Relaxed structures from a DFT study of these cases:
- H2O adsorbed on a full inhibitor layer of ethanol (bound by EtOH → C2H5O* + ½ H2; 5.9 per nm²) on bare Mo(110)
- the reaction C2H5O* + H2O → EtOH + OH* at a full inhibitor layer of ethanol (bound by EtOH → C2H5O* + ½ H2; 5.9 per nm²) on bare Mo(110)

They can include metastable forms and reference structures, such as a clean host or a free molecule. Learned potentials proposed many of the starting structures, and made any amorphous part.

A slab (C18H47Mo88O10), relaxed in r2SCAN+rVV10 with the first 44 atoms held:
163
Lattice="12.9631 0 0 -6.1003 11.8623 0 0 0 27.5" pbc="T T F"
Mo 6.482 0 6
Mo 9.15 0.539 6
Mo 11.819 1.078 6
Mo 1.525 1.618 6
Mo 4.194 2.157 6
Mo 6.863 2.696 6
Mo 9.532 3.235 6
Mo -0.762 3.774 6
Mo 1.906 4.314 6
Mo 4.575 4.853 6
Mo 7.244 5.392 6
Mo -3.05 5.931 6
Mo -0.381 6.47 6
Mo 2.288 7.01 6
Mo 4.957 7.549 6
Mo 7.625 8.088 6
Mo -2.669 8.627 6
Mo 0 9.166 6
Mo 2.669 9.706 6
Mo 5.338 10.245 6
Mo -4.957 10.784 6
Mo -2.288 11.323 6
Mo 0 0 8.223
Mo 2.669 0.539 8.223
Mo 5.338 1.078 8.223
Mo 8.007 1.618 8.223
Mo 10.676 2.157 8.223
Mo 0.381 2.696 8.223
Mo 3.05 3.235 8.223
Mo 5.719 3.774 8.223
Mo 8.388 4.314 8.223
Mo -1.906 4.853 8.223
Mo 0.763 5.392 8.223
Mo 3.431 5.931 8.223
Mo 6.1 6.47 8.223
Mo 8.769 7.01 8.223
Mo -1.525 7.549 8.223
Mo 1.144 8.088 8.223
Mo 3.813 8.627 8.223
Mo 6.482 9.166 8.223
Mo -3.813 9.706 8.223
Mo -1.144 10.245 8.223
Mo 1.525 10.784 8.223
Mo 4.194 11.323 8.223
Mo 9.146 0.546 10.446
Mo 11.831 1.063 10.443
Mo 1.533 1.598 10.439
Mo 4.184 2.159 10.448
Mo 9.542 3.226 10.44
Mo -0.747 3.775 10.45
Mo -2.687 8.628 10.422
Mo 2.675 9.727 10.428
Mo 6.857 2.692 10.453
Mo 1.915 4.313 10.475
Mo 4.563 4.866 10.451
Mo 7.265 5.403 10.464
Mo 9.898 5.935 10.455
Mo -0.381 6.467 10.472
Mo 2.284 7.003 10.475
Mo 4.949 7.538 10.473
Mo 7.605 8.071 10.516
Mo 0.004 9.162 10.466
Mo 5.33 10.248 10.472
Mo -4.981 10.76 10.454
Mo -2.269 11.337 10.468
Mo 0.388 11.859 10.458
Mo 5.737 3.702 12.508
Mo -0.018 0.112 12.649
Mo 2.559 0.471 12.585
Mo 7.952 1.655 12.599
Mo 10.566 2.196 12.578
Mo 0.259 2.7 12.605
Mo 3.117 3.206 12.624
Mo -1.865 4.805 12.573
Mo -1.526 7.508 12.622
Mo 1.233 8.123 12.56
Mo 3.774 8.616 12.568
Mo -3.763 9.766 12.588
Mo -1.206 10.187 12.579
Mo 1.536 10.88 12.632
Mo 4.15 11.323 12.606
Mo 8.442 4.334 12.71
Mo 0.846 5.425 12.739
Mo 3.46 5.815 12.693
Mo 6.081 6.336 12.687
Mo 8.881 7.033 12.67
Mo 6.48 9.124 12.654
Mo 5.366 1.105 12.763
O 3.579 1.525 14.115
O -0.342 4.26 14.085
O 7.795 5.914 14.097
O 0.081 7.122 14.07
O 8.091 8.831 14.136
O -0.124 11.269 14.1
O 9.064 2.612 14.172
O 5.636 11.281 14.283
O 4.676 6.294 14.506
O 4.985 8.654 14.464
H 4.816 7.635 14.757
H 4.825 9.368 15.094
H -5.037 10.495 15.309
C 3.238 1.124 15.447
H 11.411 1.145 15.362
C 8.085 9.42 15.442
C 11.811 0.133 15.507
H 2.146 1.122 15.52
H 9.229 1.062 15.474
H 6.868 1.95 15.464
C 8.993 2.13 15.513
C -0.536 4.112 15.489
H 5.257 4.576 15.491
H 3.542 4.944 15.542
C 7.88 5.985 15.52
C 0.041 7.491 15.45
H -0.155 8.563 15.492
H -2.75 9.465 15.539
H 1.591 9.835 15.522
C -0.146 11.113 15.526
H 3.561 0.088 15.577
H -1.448 3.519 15.622
C 4.537 5.398 15.607
H -2.956 6.282 15.578
H 2.17 7.629 15.645
H 0.726 2.413 15.73
H 9.508 4.603 15.692
H -0.097 0.256 15.788
H 7.61 7 15.817
H -0.913 10.375 15.777
H 1.558 3.956 15.905
H -0.713 5.098 15.923
H 7.131 5.304 15.927
H -0.816 6.992 15.917
H 1.916 11.512 15.934
H 5.655 0.2 15.971
C 9.258 5.614 16.01
H 7.227 9.014 15.996
C 7.636 2.348 16.134
H 9.774 2.619 16.109
C 0.635 3.421 16.134
H 1.51 6.073 16.147
C 1.203 10.702 16.063
C 1.33 7.149 16.157
C -3.585 9.184 16.187
H 7.428 3.407 16.284
H 3.958 11.008 16.283
H 4.921 2.122 16.367
H 3.414 3.032 16.431
C 3.842 2.033 16.493
H -3.454 8.142 16.475
C 4.971 11.26 16.608
C 4.696 6.117 16.932
H 5.491 10.338 16.885
H 5.665 6.613 17.009
H 7.576 1.842 17.102
H 9.301 5.667 17.102
H 3.913 6.868 17.058
H -3.56 9.8 17.091
H 1.129 10.46 17.128
H 0.506 3.367 17.218
H 1.294 7.493 17.194
H 10.993 0.014 17.508
H 3.639 1.633 17.49
H 4.613 5.403 17.756

A slab (C18H47Mo88O10), relaxed in r2SCAN+rVV10 with the first 44 atoms held:
163
Lattice="12.9631 0 0 -6.1003 11.8623 0 0 0 27.5" pbc="T T F"
Mo 6.482 0 6
Mo 9.15 0.539 6
Mo 11.819 1.078 6
Mo 1.525 1.618 6
Mo 4.194 2.157 6
Mo 6.863 2.696 6
Mo 9.532 3.235 6
Mo -0.762 3.774 6
Mo 1.906 4.314 6
Mo 4.575 4.853 6
Mo 7.244 5.392 6
Mo -3.05 5.931 6
Mo -0.381 6.47 6
Mo 2.288 7.01 6
Mo 4.957 7.549 6
Mo 7.625 8.088 6
Mo -2.669 8.627 6
Mo 0 9.166 6
Mo 2.669 9.706 6
Mo 5.338 10.245 6
Mo -4.957 10.784 6
Mo -2.288 11.323 6
Mo 0 0 8.223
Mo 2.669 0.539 8.223
Mo 5.338 1.078 8.223
Mo 8.007 1.618 8.223
Mo 10.676 2.157 8.223
Mo 0.381 2.696 8.223
Mo 3.05 3.235 8.223
Mo 5.719 3.774 8.223
Mo 8.388 4.314 8.223
Mo -1.906 4.853 8.223
Mo 0.763 5.392 8.223
Mo 3.431 5.931 8.223
Mo 6.1 6.47 8.223
Mo 8.769 7.01 8.223
Mo -1.525 7.549 8.223
Mo 1.144 8.088 8.223
Mo 3.813 8.627 8.223
Mo 6.482 9.166 8.223
Mo -3.813 9.706 8.223
Mo -1.144 10.245 8.223
Mo 1.525 10.784 8.223
Mo 4.194 11.323 8.223
Mo 9.149 0.548 10.448
Mo 11.841 1.061 10.45
Mo 4.18 2.161 10.446
Mo 9.55 3.225 10.436
Mo 9.902 5.931 10.447
Mo -2.687 8.626 10.422
Mo 2.679 9.72 10.426
Mo -4.975 10.76 10.447
Mo 1.522 1.594 10.457
Mo 6.858 2.694 10.452
Mo -0.747 3.775 10.455
Mo 1.911 4.315 10.474
Mo 4.565 4.869 10.453
Mo 7.273 5.402 10.454
Mo -0.383 6.468 10.472
Mo 2.284 7.006 10.483
Mo 4.948 7.54 10.49
Mo 7.611 8.06 10.499
Mo 0.003 9.162 10.464
Mo 5.331 10.244 10.464
Mo -2.271 11.342 10.467
Mo 0.388 11.858 10.453
Mo 5.737 3.72 12.504
Mo 2.542 0.478 12.594
Mo 7.943 1.662 12.586
Mo 10.566 2.196 12.589
Mo 0.257 2.716 12.617
Mo 3.118 3.221 12.624
Mo -1.873 4.811 12.574
Mo -1.529 7.511 12.621
Mo 1.231 8.135 12.56
Mo 3.779 8.644 12.611
Mo 6.492 9.125 12.604
Mo -3.764 9.762 12.57
Mo -1.202 10.198 12.575
Mo 1.52 10.872 12.622
Mo 4.135 11.348 12.561
Mo -0.028 0.088 12.685
Mo 8.447 4.356 12.713
Mo 0.839 5.425 12.745
Mo 3.458 5.825 12.692
Mo 6.087 6.298 12.73
Mo 8.876 7.034 12.689
Mo 5.361 1.111 12.756
O 3.586 1.534 14.105
O -0.353 4.269 14.096
O 7.8 5.91 14.127
O 0.075 7.124 14.062
O 8.125 8.771 14.089
O -0.108 11.277 14.097
O 9.025 2.647 14.159
O 5.097 8.92 14.338
O 4.692 6.334 14.429
O 5.555 11.318 14.593
H 5.396 10.315 14.74
H 5.064 8.036 14.76
H -5.009 10.432 15.247
H 9.045 1.07 15.417
H 6.772 2.169 15.411
C 0.025 7.474 15.448
C 8.124 9.361 15.395
H 1.597 9.787 15.449
H 2.184 1.136 15.536
C 3.273 1.156 15.451
H 11.442 1.241 15.508
C 8.899 2.148 15.49
C -0.553 4.099 15.497
H 5.256 4.642 15.48
H 3.544 5.029 15.509
C 7.897 5.985 15.549
H -0.174 8.546 15.503
H -2.713 9.466 15.498
C -0.093 11.127 15.525
H 3.622 0.131 15.6
H -1.478 3.523 15.618
C 4.544 5.478 15.555
H -2.932 6.212 15.572
H 0.689 2.381 15.681
H 2.152 7.607 15.65
C 11.446 0.193 15.812
H 9.481 4.557 15.755
H 7.655 7.008 15.842
H -0.89 10.428 15.799
H 1.535 3.907 15.932
H -0.835 6.967 15.9
H 5.766 0.231 15.971
H -0.712 5.079 15.952
H 7.13 5.331 15.965
C 9.266 5.585 16.037
H 7.268 8.957 15.952
C 1.244 10.64 16.034
H 1.999 11.418 15.952
C 7.561 2.44 16.12
H 9.714 2.556 16.102
C 0.604 3.374 16.128
H 1.489 6.046 16.127
C -3.542 9.153 16.14
C 1.311 7.122 16.153
H 4.356 11.788 16.192
H 4.95 2.191 16.338
H 3.441 3.097 16.369
H 7.444 3.493 16.375
H -3.381 8.113 16.418
H 0.526 0.198 16.524
C 3.872 2.102 16.466
C 4.702 6.245 16.854
H 5.678 6.73 16.919
H 3.934 7.016 16.937
C 6.39 11.799 16.873
H 7.448 1.852 17.035
H -3.54 9.762 17.049
H 9.324 5.676 17.126
H 1.158 10.342 17.084
H 0.462 3.277 17.208
H 1.274 7.45 17.195
H 6.391 10.756 17.195
H 3.672 1.736 17.477
H 12.261 0.558 17.743
H 4.6 5.568 17.707

A slab (C18H45Mo88O9), relaxed in r2SCAN+rVV10 with the first 44 atoms held:
160
Lattice="12.9631 0 0 -6.1003 11.8623 0 0 0 27.5" pbc="T T F"
Mo 6.482 0 6
Mo 9.15 0.539 6
Mo 11.819 1.078 6
Mo 1.525 1.618 6
Mo 4.194 2.157 6
Mo 6.863 2.696 6
Mo 9.532 3.235 6
Mo -0.762 3.774 6
Mo 1.906 4.314 6
Mo 4.575 4.853 6
Mo 7.244 5.392 6
Mo -3.05 5.931 6
Mo -0.381 6.47 6
Mo 2.288 7.01 6
Mo 4.957 7.549 6
Mo 7.625 8.088 6
Mo -2.669 8.627 6
Mo 0 9.166 6
Mo 2.669 9.706 6
Mo 5.338 10.245 6
Mo -4.957 10.784 6
Mo -2.288 11.323 6
Mo 0 0 8.223
Mo 2.669 0.539 8.223
Mo 5.338 1.078 8.223
Mo 8.007 1.618 8.223
Mo 10.676 2.157 8.223
Mo 0.381 2.696 8.223
Mo 3.05 3.235 8.223
Mo 5.719 3.774 8.223
Mo 8.388 4.314 8.223
Mo -1.906 4.853 8.223
Mo 0.763 5.392 8.223
Mo 3.431 5.931 8.223
Mo 6.1 6.47 8.223
Mo 8.769 7.01 8.223
Mo -1.525 7.549 8.223
Mo 1.144 8.088 8.223
Mo 3.813 8.627 8.223
Mo 6.482 9.166 8.223
Mo -3.813 9.706 8.223
Mo -1.144 10.245 8.223
Mo 1.525 10.784 8.223
Mo 4.194 11.323 8.223
Mo 4.186 2.165 10.445
Mo 9.545 3.217 10.446
Mo -0.751 3.777 10.449
Mo 7.268 5.405 10.444
Mo 9.893 5.933 10.446
Mo -2.683 8.622 10.43
Mo 2.683 9.728 10.425
Mo -4.97 10.776 10.45
Mo 9.151 0.534 10.463
Mo 11.824 1.058 10.466
Mo 1.532 1.598 10.45
Mo 6.867 2.697 10.455
Mo 1.901 4.309 10.461
Mo 4.576 4.871 10.453
Mo -0.384 6.462 10.471
Mo 2.284 7.004 10.481
Mo 4.944 7.547 10.46
Mo 7.609 8.075 10.508
Mo 0.011 9.167 10.471
Mo 5.331 10.254 10.47
Mo -2.261 11.345 10.467
Mo 0.394 11.859 10.451
Mo 5.736 3.755 12.517
Mo 2.555 0.491 12.602
Mo 7.938 1.639 12.597
Mo 10.562 2.199 12.57
Mo 0.257 2.709 12.618
Mo 3.113 3.245 12.612
Mo -1.894 4.835 12.569
Mo 3.41 5.821 12.627
Mo -1.537 7.509 12.616
Mo 1.216 8.131 12.56
Mo 3.86 8.582 12.631
Mo 6.554 9.132 12.565
Mo -3.733 9.793 12.587
Mo -1.197 10.206 12.571
Mo 1.574 10.844 12.642
Mo -0.006 0.132 12.689
Mo 5.387 1.129 12.737
Mo 8.412 4.397 12.724
Mo 0.813 5.434 12.745
Mo 6.122 6.347 12.722
Mo 8.862 7.048 12.72
Mo 4.185 11.198 12.657
O 3.605 1.599 14.079
O 8.975 2.724 14.119
O -0.383 4.265 14.083
O 4.482 6.98 14.072
O 0.055 7.157 14.082
O 8.127 8.797 14.101
O -0.134 11.301 14.085
O 7.758 5.928 14.188
O 5.59 11.349 14.313
H 11.308 1.304 15.194
H -3.188 10.622 15.249
C -0.178 7.548 15.438
H -0.365 8.624 15.434
C 8.072 9.342 15.431
H 7.354 10.16 15.389
C 11.335 0.235 15.464
H 2.184 1.534 15.532
C 3.274 1.576 15.471
H 6.919 1.646 15.525
C 8.809 2.643 15.535
H 6.79 3.382 15.482
C -0.668 4.163 15.478
C 4.372 6.837 15.492
C -0.164 11.183 15.513
H -1.604 3.601 15.57
C 7.792 6.01 15.615
H 1.556 9.898 15.556
H 3.52 3.702 15.668
H 3.394 6.399 15.705
H -3.363 7.156 15.74
H 9.85 5.424 15.807
H 5.128 6.116 15.819
H -1.102 7.063 15.772
H 3.786 8.884 15.793
H -0.924 10.445 15.785
H 4.219 11.797 15.757
H 5.615 0.278 15.932
H 3.66 0.654 15.91
H 9.344 1.761 15.894
H 0.514 2.436 15.869
C 7.358 2.56 15.922
H -0.839 5.168 15.866
H 7.137 6.832 15.913
H 5.516 8.61 15.928
C -3.562 9.852 15.931
H 1.921 11.591 15.856
H 9.278 3.525 15.981
H 7.362 5.093 16.021
H 1.863 7.761 16.046
H -2.811 9.062 15.987
H 1.387 3.961 16.058
C 9.19 6.227 16.135
H 7.684 8.578 16.108
C 1.193 10.801 16.053
C 3.817 2.787 16.192
H 4.904 2.766 16.234
C 0.432 3.463 16.226
C 4.54 8.181 16.162
H 1.201 6.144 16.318
C 0.974 7.211 16.349
H 0.342 0.255 16.353
C 12.274 0.035 16.638
H -3.693 10.286 16.927
H 7.248 2.578 17.011
H 6.126 10.876 17.02
H 1.142 10.623 17.132
H 3.428 2.819 17.214
H 9.187 6.267 17.229
H 4.44 8.089 17.247
H 0.217 3.45 17.298
H 11.99 0.715 17.447
H 0.727 7.488 17.377

A slab (C18H45Mo88O9), relaxed in r2SCAN+rVV10 with the first 44 atoms held:
160
Lattice="12.9631 0 0 -6.1003 11.8623 0 0 0 27.5" pbc="T T F"
Mo 6.482 0 6
Mo 9.15 0.539 6
Mo 11.819 1.078 6
Mo 1.525 1.618 6
Mo 4.194 2.157 6
Mo 6.863 2.696 6
Mo 9.532 3.235 6
Mo -0.762 3.774 6
Mo 1.906 4.314 6
Mo 4.575 4.853 6
Mo 7.244 5.392 6
Mo -3.05 5.931 6
Mo -0.381 6.47 6
Mo 2.288 7.01 6
Mo 4.957 7.549 6
Mo 7.625 8.088 6
Mo -2.669 8.627 6
Mo 0 9.166 6
Mo 2.669 9.706 6
Mo 5.338 10.245 6
Mo -4.957 10.784 6
Mo -2.288 11.323 6
Mo 0 0 8.223
Mo 2.669 0.539 8.223
Mo 5.338 1.078 8.223
Mo 8.007 1.618 8.223
Mo 10.676 2.157 8.223
Mo 0.381 2.696 8.223
Mo 3.05 3.235 8.223
Mo 5.719 3.774 8.223
Mo 8.388 4.314 8.223
Mo -1.906 4.853 8.223
Mo 0.763 5.392 8.223
Mo 3.431 5.931 8.223
Mo 6.1 6.47 8.223
Mo 8.769 7.01 8.223
Mo -1.525 7.549 8.223
Mo 1.144 8.088 8.223
Mo 3.813 8.627 8.223
Mo 6.482 9.166 8.223
Mo -3.813 9.706 8.223
Mo -1.144 10.245 8.223
Mo 1.525 10.784 8.223
Mo 4.194 11.323 8.223
Mo 9.148 0.539 10.444
Mo 11.831 1.058 10.449
Mo 1.539 1.605 10.435
Mo 4.19 2.172 10.448
Mo 9.539 3.217 10.435
Mo 9.894 5.927 10.45
Mo -2.691 8.623 10.424
Mo 2.674 9.705 10.438
Mo 6.49 0.001 10.46
Mo 6.86 2.704 10.464
Mo -0.751 3.769 10.454
Mo 1.904 4.309 10.466
Mo 4.575 4.882 10.467
Mo 7.267 5.421 10.491
Mo -0.397 6.46 10.473
Mo 2.264 6.993 10.466
Mo 4.947 7.537 10.468
Mo 7.612 8.057 10.497
Mo -0.004 9.162 10.467
Mo 5.332 10.238 10.46
Mo -4.977 10.764 10.458
Mo -2.262 11.346 10.462
Mo 5.732 3.717 12.504
Mo 3.743 8.579 12.549
Mo 0.032 0.113 12.62
Mo 2.578 0.49 12.583
Mo 7.975 1.651 12.599
Mo 10.581 2.161 12.588
Mo 0.264 2.688 12.617
Mo 3.106 3.219 12.621
Mo -1.903 4.802 12.569
Mo -1.539 7.501 12.62
Mo 1.182 8.111 12.553
Mo -3.74 9.768 12.564
Mo -1.204 10.19 12.576
Mo 1.548 10.865 12.632
Mo 4.151 11.245 12.59
Mo 8.435 4.351 12.705
Mo 0.817 5.421 12.739
Mo 3.405 5.81 12.689
Mo 8.832 7.043 12.682
Mo 6.424 9.105 12.703
Mo 5.387 1.118 12.754
Mo 6.002 6.538 12.792
O 3.598 1.549 14.107
O -0.372 4.238 14.081
O 7.732 5.895 14.106
O 0.055 7.097 14.07
O 8.156 8.774 14.108
O 5.804 10.847 14.053
O -0.118 11.282 14.089
O 9.109 2.551 14.193
O 4.571 6.332 14.396
H -4.702 10.431 15.293
H 9.253 0.928 15.415
H 5.242 4.652 15.404
H -2.537 9.107 15.366
C -4.656 9.343 15.422
H 2.178 1.195 15.539
C 3.268 1.172 15.45
H 6.93 1.888 15.492
C 9.056 2.002 15.51
C -0.585 4.042 15.481
H 3.523 4.982 15.516
C 4.508 5.466 15.52
C 7.867 5.925 15.531
H -2.953 6.109 15.522
C 0.019 7.411 15.464
H 1.523 9.74 15.465
H 3.792 9.845 15.507
C -0.146 11.094 15.514
C 5.568 11.051 15.452
H 3.576 0.132 15.589
H 11.149 0.147 15.558
H -1.564 3.567 15.587
H 9.423 4.46 15.645
H -0.173 8.481 15.552
H 0.42 2.169 15.653
H 2.151 7.529 15.653
H -0.946 10.384 15.744
H 1.471 3.577 15.869
H 7.102 5.265 15.946
H -0.84 6.896 15.908
H 7.647 6.943 15.86
H 5.269 8.956 15.861
H 5.694 0.183 15.98
H -0.63 5.018 15.967
C 9.238 5.481 15.972
H 7.452 9.029 16.031
C 4.756 9.909 16.018
C 1.179 10.603 16.039
H 6.53 11.147 15.964
H 1.942 11.375 15.952
H 9.868 2.435 16.108
C 0.482 3.171 16.087
H 1.485 5.956 16.083
C 1.31 7.032 16.145
C -3.351 8.972 16.085
C 7.718 2.238 16.166
H 4.987 2.155 16.318
H 3.498 3.089 16.411
H 7.544 3.297 16.357
H -3.334 7.941 16.432
C 3.909 2.083 16.472
C 4.702 6.219 16.821
H 5.66 6.739 16.846
H -3.18 9.627 16.945
H 3.914 6.96 16.956
H 7.654 1.697 17.114
H 9.317 5.524 17.063
H 4.585 10.049 17.089
H 1.087 10.317 17.092
H 0.352 3.103 17.171
H 1.283 7.328 17.198
H 3.725 1.697 17.478
H 4.668 5.521 17.663

A slab (C16H41Mo88O9), relaxed in r2SCAN+rVV10 with the first 44 atoms held:
154
Lattice="12.9631 0 0 -6.1003 11.8623 0 0 0 27.5" pbc="T T F"
Mo 6.482 0 6
Mo 9.15 0.539 6
Mo 11.819 1.078 6
Mo 1.525 1.618 6
Mo 4.194 2.157 6
Mo 6.863 2.696 6
Mo 9.532 3.235 6
Mo -0.762 3.774 6
Mo 1.906 4.314 6
Mo 4.575 4.853 6
Mo 7.244 5.392 6
Mo -3.05 5.931 6
Mo -0.381 6.47 6
Mo 2.288 7.01 6
Mo 4.957 7.549 6
Mo 7.625 8.088 6
Mo -2.669 8.627 6
Mo 0 9.166 6
Mo 2.669 9.706 6
Mo 5.338 10.245 6
Mo -4.957 10.784 6
Mo -2.288 11.323 6
Mo 0 0 8.223
Mo 2.669 0.539 8.223
Mo 5.338 1.078 8.223
Mo 8.007 1.618 8.223
Mo 10.676 2.157 8.223
Mo 0.381 2.696 8.223
Mo 3.05 3.235 8.223
Mo 5.719 3.774 8.223
Mo 8.388 4.314 8.223
Mo -1.906 4.853 8.223
Mo 0.763 5.392 8.223
Mo 3.431 5.931 8.223
Mo 6.1 6.47 8.223
Mo 8.769 7.01 8.223
Mo -1.525 7.549 8.223
Mo 1.144 8.088 8.223
Mo 3.813 8.627 8.223
Mo 6.482 9.166 8.223
Mo -3.813 9.706 8.223
Mo -1.144 10.245 8.223
Mo 1.525 10.784 8.223
Mo 4.194 11.323 8.223
Mo 11.847 1.065 10.421
Mo 1.539 1.603 10.443
Mo 4.19 2.162 10.448
Mo 9.547 3.221 10.443
Mo 4.565 4.873 10.449
Mo -2.693 8.625 10.433
Mo 2.659 9.716 10.407
Mo 5.315 10.238 10.442
Mo -4.97 10.758 10.433
Mo 9.158 0.546 10.456
Mo 6.863 2.694 10.453
Mo -0.749 3.77 10.464
Mo 1.916 4.313 10.464
Mo 7.272 5.405 10.466
Mo 9.897 5.932 10.456
Mo -0.385 6.465 10.473
Mo 2.283 7.009 10.483
Mo 4.955 7.551 10.52
Mo 7.602 8.069 10.531
Mo -0.009 9.16 10.464
Mo -2.272 11.337 10.47
Mo 0.385 11.86 10.459
Mo 5.75 3.72 12.504
Mo 4.14 11.351 12.524
Mo 12.924 0.038 12.559
Mo 2.565 0.481 12.581
Mo 7.963 1.666 12.609
Mo 10.61 2.131 12.635
Mo 0.291 2.727 12.598
Mo 3.13 3.211 12.625
Mo -1.888 4.798 12.577
Mo -1.534 7.506 12.63
Mo 1.213 8.139 12.558
Mo 3.749 8.675 12.624
Mo -3.779 9.771 12.593
Mo -1.21 10.194 12.585
Mo 1.502 10.86 12.606
Mo 8.45 4.345 12.712
Mo 0.84 5.418 12.744
Mo 3.445 5.813 12.687
Mo 6.09 6.275 12.735
Mo 8.878 7.042 12.696
Mo 6.423 9.272 12.713
Mo 5.36 1.098 12.765
O 3.591 1.539 14.103
O -0.351 4.242 14.087
O 7.817 5.904 14.134
O 0.093 7.096 14.056
O 8.044 8.83 14.113
O -0.106 11.261 14.103
O 9.138 2.557 14.184
O 5.046 8.842 14.289
O 4.673 6.251 14.42
H 5.028 7.942 14.678
H -5.24 10.442 15.339
H 9.445 0.979 15.445
H 5.296 4.555 15.426
C 7.977 9.379 15.444
H 1.624 9.709 15.412
C 3.318 1.13 15.453
H 7.033 1.758 15.522
C 9.146 2.031 15.517
C -0.518 4.025 15.492
H 3.574 4.89 15.484
C 4.56 5.368 15.529
C 0.054 7.389 15.457
C -0.066 11.046 15.525
H 3.655 0.095 15.553
H 2.234 1.126 15.586
H 0.521 2.168 15.606
H -1.482 3.528 15.62
C 7.923 5.924 15.559
H -2.916 6.243 15.598
H -0.144 8.457 15.558
H -2.872 9.648 15.583
H 9.563 4.555 15.665
H 2.184 7.523 15.659
H 1.558 3.591 15.798
H -0.839 10.311 15.775
H 2.042 11.359 15.828
H -0.803 6.864 15.891
H 7.646 6.925 15.897
H 5.769 0.119 16.02
C 0.584 3.166 16.049
H -0.568 4.993 15.992
H 7.188 5.218 15.951
C 9.311 5.554 16.017
H 7.143 8.896 15.966
C 1.296 10.582 15.982
H 9.919 2.549 16.094
H 1.53 5.935 16.058
C 1.346 7.008 16.136
H 5.048 2.149 16.242
C 7.799 2.183 16.176
C -3.68 9.221 16.184
H 7.55 3.233 16.334
H -3.438 8.176 16.374
C 3.987 2.029 16.466
H 3.534 3.018 16.478
C 4.716 6.11 16.841
H 5.678 6.621 16.901
H 3.931 6.859 16.953
H 1.267 10.325 17.045
H 7.781 1.669 17.14
H 0.496 3.082 17.136
H 9.369 5.573 17.109
H -3.733 9.748 17.141
H 1.31 7.286 17.193
H 3.888 1.595 17.465
H 4.648 5.411 17.68

A slab (C16H41Mo88O9), relaxed in r2SCAN+rVV10 with the first 44 atoms held:
154
Lattice="12.9631 0 0 -6.1003 11.8623 0 0 0 27.5" pbc="T T F"
Mo 6.482 0 6
Mo 9.15 0.539 6
Mo 11.819 1.078 6
Mo 1.525 1.618 6
Mo 4.194 2.157 6
Mo 6.863 2.696 6
Mo 9.532 3.235 6
Mo -0.762 3.774 6
Mo 1.906 4.314 6
Mo 4.575 4.853 6
Mo 7.244 5.392 6
Mo -3.05 5.931 6
Mo -0.381 6.47 6
Mo 2.288 7.01 6
Mo 4.956 7.549 6
Mo 7.625 8.088 6
Mo -2.669 8.627 6
Mo 0 9.166 6
Mo 2.669 9.706 6
Mo 5.338 10.245 6
Mo -4.956 10.784 6
Mo -2.288 11.323 6
Mo 0 0 8.223
Mo 2.669 0.539 8.223
Mo 5.338 1.078 8.223
Mo 8.007 1.618 8.223
Mo 10.676 2.157 8.223
Mo 0.381 2.696 8.223
Mo 3.05 3.235 8.223
Mo 5.719 3.774 8.223
Mo 8.388 4.314 8.223
Mo -1.906 4.853 8.223
Mo 0.763 5.392 8.223
Mo 3.431 5.931 8.223
Mo 6.1 6.47 8.223
Mo 8.769 7.01 8.223
Mo -1.525 7.549 8.223
Mo 1.144 8.088 8.223
Mo 3.813 8.627 8.223
Mo 6.482 9.166 8.223
Mo -3.813 9.706 8.223
Mo -1.144 10.245 8.223
Mo 1.525 10.784 8.223
Mo 4.194 11.323 8.223
Mo 9.157 0.561 10.445
Mo 11.84 1.066 10.431
Mo 1.542 1.606 10.435
Mo 4.193 2.168 10.449
Mo 4.573 4.876 10.45
Mo 7.26 5.407 10.434
Mo -2.671 8.632 10.418
Mo 2.68 9.723 10.44
Mo -4.964 10.755 10.444
Mo 6.867 2.705 10.46
Mo 9.537 3.222 10.459
Mo -0.756 3.771 10.459
Mo 1.903 4.308 10.453
Mo 9.892 5.933 10.454
Mo -0.383 6.464 10.466
Mo 2.286 7.006 10.471
Mo 4.959 7.569 10.499
Mo 7.623 8.09 10.486
Mo 0.006 9.162 10.472
Mo 5.316 10.243 10.468
Mo -2.273 11.323 10.488
Mo 0.395 11.86 10.46
Mo 5.757 3.765 12.523
Mo 0.021 0.142 12.56
Mo 2.584 0.493 12.586
Mo 7.971 1.659 12.598
Mo 0.292 2.735 12.615
Mo 3.125 3.233 12.613
Mo -1.863 4.809 12.56
Mo 3.429 5.841 12.613
Mo 8.881 7.023 12.552
Mo -1.527 7.515 12.611
Mo 1.218 8.129 12.573
Mo -1.215 10.201 12.597
Mo 1.504 10.871 12.613
Mo 4.186 11.325 12.611
Mo 10.615 2.077 12.663
Mo 8.406 4.349 12.741
Mo 0.836 5.437 12.737
Mo 6.147 6.392 12.696
Mo 3.765 8.578 12.686
Mo 6.574 9.242 12.683
Mo -3.79 9.773 12.676
Mo 5.394 1.132 12.753
O 4.872 9.799 14.042
O 3.617 1.593 14.067
O 9.097 2.677 14.139
O -0.349 4.26 14.077
O 7.812 6.047 14.133
O 4.517 6.904 14.11
O 0.045 7.15 14.088
O -0.128 11.301 14.096
O 7.88 9.303 14.362
H 4.829 9.793 15.003
H -5.247 11.2 15.166
C 3.333 1.5 15.467
H 6.971 1.912 15.503
C 9.056 2.355 15.533
C -0.594 4.156 15.481
C 7.886 6.302 15.536
C 4.432 6.497 15.481
C -0.096 7.553 15.453
H -0.284 8.629 15.455
C -5.182 10.145 15.495
C -0.098 11.214 15.528
H 9.421 1.327 15.636
H 2.247 1.509 15.574
H -1.557 3.651 15.591
H 5.156 5.69 15.633
H 3.439 6.07 15.644
H -3.011 6.84 15.572
H 1.574 9.858 15.563
H 7.553 7.331 15.694
H 3.688 0.531 15.825
H 0.454 2.335 15.84
H 3.638 3.598 15.797
H 9.655 5.118 15.83
H 1.999 7.683 15.808
H -3.072 10.13 15.825
H -0.871 10.506 15.845
H 2.012 11.55 15.754
H 5.737 0.331 15.935
H -0.693 5.164 15.885
H -0.99 7.072 15.863
H 7.334 3.551 16.019
H 1.462 3.789 15.971
H 7.19 5.623 16.041
H 6.853 9.912 16.038
C 1.267 10.8 16.025
C 7.667 2.513 16.092
H 9.754 3.01 16.062
C 9.288 6.12 16.058
C 3.965 2.645 16.223
H 5.052 2.612 16.154
C 0.478 3.37 16.186
H 5.67 8.089 16.242
H 1.295 6.137 16.294
C 1.126 7.215 16.264
H 3.922 8.42 16.32
C 4.689 7.647 16.427
C -3.985 9.953 16.402
H -3.947 8.933 16.79
H 7.634 2.199 17.139
H 9.314 6.273 17.141
H 1.255 10.682 17.112
H -4.019 10.649 17.244
H 3.675 2.608 17.276
H 0.31 3.389 17.267
H 1.018 7.585 17.287
H 4.664 7.295 17.461
